Relaxed structures: P42/mnm GeO2(100) on P42/mnm TiO2(110)

3 cells of GeO2(100) on 2 of TiO2(110), with [001] along [001]; the film is strained by +2.9% and −1.7% in the plane and −0.6% along its normal. The learned potential PET-MAD placed the film on the substrate, for up to three pairs of terminations. DFT then relaxed up to 6 Å on each side of the interface, with the rest of the substrate held and the rest of the film rigid, and the same atoms of each slab alone.

The interface (24 Ge, 96 O and 24 Ti atoms), relaxed in r2SCAN+rVV10:
144
Lattice="2.9574 0 0 0 12.9754 0 0 0 50.4" pbc="T T F"
O 0.01 6.484 6.641
O 0.01 12.972 6.641
Ti 1.497 0.003 7.703
Ti 1.497 6.491 7.703
O 1.484 2.026 7.769
O 1.485 4.46 7.775
O 1.484 8.514 7.769
O 1.485 10.948 7.775
Ti 0.004 3.245 8.097
Ti 0.004 9.732 8.097
O 0 0.003 9.18
O 0 6.491 9.18
O 0 3.242 9.894
O 0 9.73 9.894
Ti 0.012 -0.001 11.031
Ti 0.012 6.487 11.031
O 1.478 1.298 11.141
O 1.478 5.187 11.14
O 1.478 7.786 11.141
O 1.478 11.675 11.14
Ti 1.478 3.243 11.252
Ti 1.478 9.731 11.252
O 0 3.244 12.428
O 0 9.732 12.428
O 0 0 13.132
O 0 6.488 13.132
Ti 1.479 0 14.402
O 1.479 1.974 14.402
Ti 0 3.244 14.402
O 1.479 4.514 14.402
Ti 1.479 6.488 14.402
O 1.479 8.462 14.402
Ti 0 9.732 14.402
O 1.479 11.001 14.402
O 0 0 15.672
O 0 6.488 15.672
O 0 3.244 16.376
O 0 9.732 16.376
Ti 0 0 17.646
O 1.479 1.27 17.646
Ti 1.479 3.244 17.646
O 1.479 5.218 17.646
Ti 0 6.488 17.646
O 1.479 7.758 17.646
Ti 1.479 9.732 17.646
O 1.479 11.705 17.646
O 0 3.244 18.916
O 0 9.732 18.916
O 0 0 19.62
O 0 6.488 19.62
Ti 1.479 0.084 20.791
Ti 1.481 6.537 20.846
O 1.474 1.95 20.883
O 1.474 4.539 20.923
O 1.473 8.471 20.896
O 1.47 11.019 20.91
Ti 2.95 3.3 21.023
Ti 2.936 9.774 20.959
O 2.955 12.966 22.116
O 0.014 6.539 22.152
O 2.94 3.192 22.861
O 2.924 9.726 22.921
Ti 2.955 12.927 23.91
Ti 0.084 6.463 24.03
O 1.506 5.279 24.054
O 1.469 11.709 24.133
O 1.478 1.202 24.157
O 1.495 7.761 24.195
Ti 1.29 9.675 24.287
Ti 1.362 3.205 24.359
O 2.84 3.605 25.343
O 2.826 9.642 25.527
O 0.503 6.433 26.328
O 1.179 1.982 26.557
O 1.243 11.416 26.778
Ge 2.713 10.52 27.341
Ge 2.112 6.021 27.418
Ge 2.62 1.605 27.596
O 0.98 9.33 28.109
O 0.9 4.963 28.194
O 1.063 0.702 28.457
O 2.337 7.225 28.734
O 2.517 2.929 28.821
O 2.562 11.508 28.958
Ge 0.934 8.183 29.57
Ge 1.015 3.798 29.669
Ge 1.058 12.38 29.733
O 2.44 8.973 30.444
O 2.479 4.657 30.475
O 2.51 0.285 30.585
O 1.011 2.492 30.994
O 0.97 6.81 30.956
O 1.016 11.099 31.05
Ge 2.48 1.629 31.848
Ge 2.48 5.954 31.848
Ge 2.48 10.279 31.848
O 1.002 0.803 32.715
O 1.002 5.128 32.715
O 1.002 9.453 32.715
O 2.481 2.966 33.167
O 2.481 7.291 33.167
O 2.481 11.616 33.167
Ge 1.002 3.791 34.035
Ge 1.002 8.116 34.035
Ge 1.002 12.441 34.035
O 2.481 0.292 34.901
O 2.481 4.617 34.901
O 2.481 8.943 34.901
O 1.002 2.454 35.355
O 1.002 6.779 35.355
O 1.002 11.105 35.355
Ge 2.48 1.629 36.221
Ge 2.48 5.954 36.221
Ge 2.48 10.279 36.221
O 1.002 0.803 37.088
O 1.002 5.128 37.088
O 1.002 9.453 37.088
O 2.481 2.966 37.54
O 2.481 7.291 37.54
O 2.481 11.616 37.54
Ge 1.002 3.791 38.408
Ge 1.002 8.116 38.408
Ge 1.002 12.441 38.408
O 2.48 0.31 39.255
O 2.48 4.635 39.255
O 2.48 8.96 39.255
O 1.002 2.473 39.75
O 1.002 6.798 39.75
O 1.002 11.123 39.75
Ge 2.48 1.626 40.593
Ge 2.48 5.951 40.593
Ge 2.48 10.276 40.593
O 1 0.723 41.405
O 1 5.048 41.405
O 1 9.373 41.405
O 2.481 2.805 42.013
O 2.481 7.13 42.013
O 2.481 11.455 42.013
Ge 0.996 3.877 42.797
Ge 0.996 8.202 42.797
Ge 0.996 12.527 42.797
O 2.474 0.067 43.755
O 2.474 4.392 43.755
O 2.474 8.717 43.755

The strained slab of P42/mnm GeO2(100) alone (24 Ge and 48 O atoms), relaxed in r2SCAN+rVV10:
72
Lattice="2.9574 0 0 0 12.9754 0 0 0 30.72" pbc="T T F"
O 1 2.242 6.732
O 1 6.567 6.732
O 1 10.892 6.733
Ge 2.479 1.727 7.691
Ge 2.48 6.052 7.691
Ge 2.479 10.377 7.691
O 1.007 0.654 8.474
O 1.007 4.979 8.474
O 1.007 9.305 8.474
O 2.484 2.897 9.083
O 2.484 7.223 9.083
O 2.484 11.547 9.083
Ge 1.006 3.8 9.896
Ge 1.006 8.125 9.896
Ge 1.006 12.451 9.895
O 2.486 0.322 10.737
O 2.485 4.648 10.737
O 2.486 8.973 10.738
O 1.006 2.485 11.234
O 1.006 6.81 11.234
O 1.006 11.135 11.234
Ge 2.485 1.639 12.08
Ge 2.485 5.964 12.08
Ge 2.485 10.29 12.08
O 1.007 0.813 12.947
O 1.007 5.138 12.947
O 1.007 9.463 12.947
O 2.486 2.976 13.4
O 2.486 7.301 13.4
O 2.486 11.627 13.4
Ge 1.007 3.801 14.267
Ge 1.007 8.126 14.267
Ge 1.007 12.451 14.267
O 2.486 0.303 15.133
O 2.486 4.628 15.133
O 2.486 8.953 15.133
O 1.007 2.465 15.587
O 1.007 6.79 15.587
O 1.007 11.115 15.587
Ge 2.485 1.639 16.453
Ge 2.485 5.964 16.453
Ge 2.485 10.29 16.453
O 1.007 0.813 17.32
O 1.007 5.138 17.32
O 1.007 9.463 17.32
O 2.486 2.976 17.773
O 2.486 7.301 17.773
O 2.486 11.627 17.773
Ge 1.007 3.801 18.64
Ge 1.007 8.126 18.64
Ge 1.007 12.451 18.64
O 2.486 0.321 19.487
O 2.486 4.646 19.487
O 2.486 8.971 19.487
O 1.007 2.483 19.983
O 1.007 6.808 19.983
O 1.007 11.133 19.983
Ge 2.485 1.636 20.825
Ge 2.485 5.961 20.825
Ge 2.485 10.286 20.825
O 1.006 0.733 21.638
O 1.006 5.059 21.638
O 1.006 9.384 21.638
O 2.486 2.815 22.246
O 2.486 7.14 22.246
O 2.486 11.465 22.246
Ge 1.001 3.887 23.029
Ge 1.001 8.212 23.029
Ge 1.001 12.537 23.029
O 2.479 0.077 23.988
O 2.479 4.402 23.988
O 2.479 8.727 23.988
